Relaxed structures from a DFT study of the aqueous cleavage of the Zr-O bond of ZrF3-OZr(OH)3 (a cluster model of ZrO2) by HF with H3O⁺; 3 further explicit waters, its parts already together

They can include metastable forms and fragments. Learned potentials proposed many of the starting structures.

The reactants' complex (4 F, 13 H, 8 O and 2 Zr atoms, charge +1, singlet), relaxed in B3LYP-D4 in a continuum of water:
27
pbc="F F F"
O -0.436 1.831 -2.948
Zr -0.213 0.896 -1.256
O 1.772 2.058 -1.228
O -0.814 2.52 0.196
O 0.801 0.023 0.43
Zr 0.037 -0.623 2.334
F 1.702 -0.107 3.245
F -0.899 1.136 2.507
F -0.64 -1.653 3.874
F 0.945 -2.884 -0.889
O 0.609 -0.869 -2.178
O -2.036 0.148 -0.892
O 0.758 -2.531 1.528
O -1.901 -1.195 1.324
H 0.004 2.288 -3.677
H 1.883 2.865 -1.757
H -0.225 3.29 0.268
H 0.838 -2.7 0.502
H 0.477 -1.07 -3.117
H 1.707 -0.278 0.252
H 0.762 -1.768 -1.635
H -0.93 2.171 1.112
H -2.898 0.489 -1.171
H -2.061 -2.139 1.167
H 2.266 2.191 -0.403
H 0.559 -3.373 1.965
H -2.064 -0.716 0.448

The products' complex (4 F, 13 H, 8 O and 2 Zr atoms, charge +1, singlet), relaxed in B3LYP-D4 in a continuum of water:
27
pbc="F F F"
O -1.33 0.833 0.973
Zr -1.362 -0.852 -0.13
O 0.019 0.124 -1.608
O -2.809 0.046 -1.67
O 0.216 -1.711 0.806
Zr 2.856 1.608 1.002
F 2.398 0.579 -0.694
F 3.27 3.335 0.147
F 3.006 2.208 2.889
F 4.7 0.905 0.95
O -2.906 -1.827 0.537
O -1.187 -2.542 -1.703
O 1.902 -0.156 1.944
O 0.749 2.377 0.946
H -2.039 1.159 1.547
H 0.035 -0.103 -2.55
H -3.596 -0.455 -1.94
H 1.248 -0.798 1.49
H -3.737 -2.29 0.375
H -0.075 1.784 0.969
H -1.99 -2.988 -2.02
H -2.489 0.51 -2.461
H -0.607 -2.438 -2.475
H 0.544 -2.609 0.654
H 0.955 0.289 -1.314
H 1.706 -0.16 2.894
H 0.521 3.174 0.442

An intermediate (4 F, 13 H, 8 O and 2 Zr atoms, charge +1, singlet), relaxed in B3LYP-D4 in a continuum of water:
27
pbc="F F F"
O 1.289 -1.419 -1.763
Zr 0.922 -1.288 0.447
O -1.275 -1.28 -0.163
O 0.423 -3.513 0.177
O 1.079 0.62 0.129
Zr 0.201 2.039 -0.964
F -1.631 1.126 -1.132
F 1.652 3.38 -1.212
F -0.519 2.953 0.703
F 0.725 1.016 -2.666
O 2.634 -1.838 1.186
O -0.034 -1.038 2.412
O -1.255 1.23 2.696
O -0.941 3.571 -2.293
H 0.988 -2.172 -2.297
H -1.567 -0.402 -0.526
H 1.11 -4.2 0.197
H -1.006 1.865 1.986
H 3.174 -2.497 1.639
H -1.956 -1.58 0.459
H 1.095 -0.585 -2.265
H -0.29 -3.838 -0.397
H -0.534 -0.16 2.547
H 0.486 -1.209 3.214
H -0.642 4.489 -2.392
H -2.219 1.147 2.639
H -1.91 3.584 -2.36

An intermediate (4 F, 13 H, 8 O and 2 Zr atoms, charge +1, singlet), relaxed in B3LYP-D4 in a continuum of water:
27
pbc="F F F"
O 1.308 -1.555 -0.684
Zr -0.344 -0.601 -1.281
O 0.7 1.223 -1.911
O -1.622 -2.092 -0.206
O -0.639 0.559 0.487
Zr -0.138 0.189 2.584
F -1.676 1.236 3.231
F -1.16 -1.548 2.329
F 0.532 -0.266 4.391
F 1.086 1.778 2.387
O -2.36 0.438 -1.74
O -0.559 -1.232 -3.106
O 2.058 2.458 -0.077
O 1.609 -1.04 1.845
H 1.824 -2.251 -1.115
H 1.234 1.741 -1.217
H -1.548 -3.031 -0.443
H 2.038 3.425 -0.143
H -2.953 0.724 -1.026
H -0.937 1.471 0.34
H -2.924 0.128 -2.467
H -1.535 -2.029 0.781
H -1.003 -1.164 -3.961
H 1.602 -1.293 0.868
H 1.187 1.241 -2.75
H 1.706 2.249 0.817
H 2.511 -0.758 2.067

An intermediate (4 F, 13 H, 8 O and 2 Zr atoms, charge +1, singlet), relaxed in B3LYP-D4 in a continuum of water:
27
pbc="F F F"
O 0.284 -1.118 1.666
Zr 1.11 -1.302 -0.437
O 2.506 0.003 0.276
O -0.81 -2.523 -0.654
O -0.588 0.539 -0.591
Zr -0.458 2.681 0.489
F -2.415 2.578 0.693
F -0.532 3.256 -1.404
F -0.201 4.421 1.342
F -0.132 1.454 2.061
O 2.065 -3.002 -0.23
O 1.255 -0.896 -2.343
O -2.746 -0.804 0.111
O 1.719 2.413 0.169
H -0.521 -1.619 1.878
H 2.955 -0.155 1.12
H -1.646 -2.078 -0.368
H -0.668 0.709 -1.548
H 2.34 -3.683 -0.86
H -1.463 0.114 -0.328
H 0.119 -0.184 1.948
H -0.814 -3.415 -0.273
H 0.92 -0.334 -3.054
H -3.576 -0.651 -0.37
H 2.1 1.457 0.205
H -2.972 -0.744 1.054
H 2.166 2.884 -0.552
